Relaxed crystal structures

LiNi3N (Pm-3m), relaxed in r2SCAN:
{"group": "Pm-3m", "cell": {"a": 3.715}, "sites": [["Li", "1a", 0, 0, 0], ["Ni", "3c", 0, 0.5, 0.5], ["N", "1b", 0.5, 0.5, 0.5]]}

Fe3AgN (Pm-3m), relaxed in r2SCAN:
{"group": "Pm-3m", "cell": {"a": 3.879}, "sites": [["Ag", "1a", 0, 0, 0], ["Fe", "3c", 0, 0.5, 0.5], ["N", "1b", 0.5, 0.5, 0.5]]}

Fe3AuN (Pm-3m), relaxed in r2SCAN:
{"group": "Pm-3m", "cell": {"a": 3.881}, "sites": [["Au", "1a", 0, 0, 0], ["Fe", "3c", 0, 0.5, 0.5], ["N", "1b", 0.5, 0.5, 0.5]]}

Fe3RuN (Pm-3m), relaxed in r2SCAN:
{"group": "Pm-3m", "cell": {"a": 3.854}, "sites": [["Ru", "1a", 0, 0, 0], ["Fe", "3c", 0, 0.5, 0.5], ["N", "1b", 0.5, 0.5, 0.5]]}
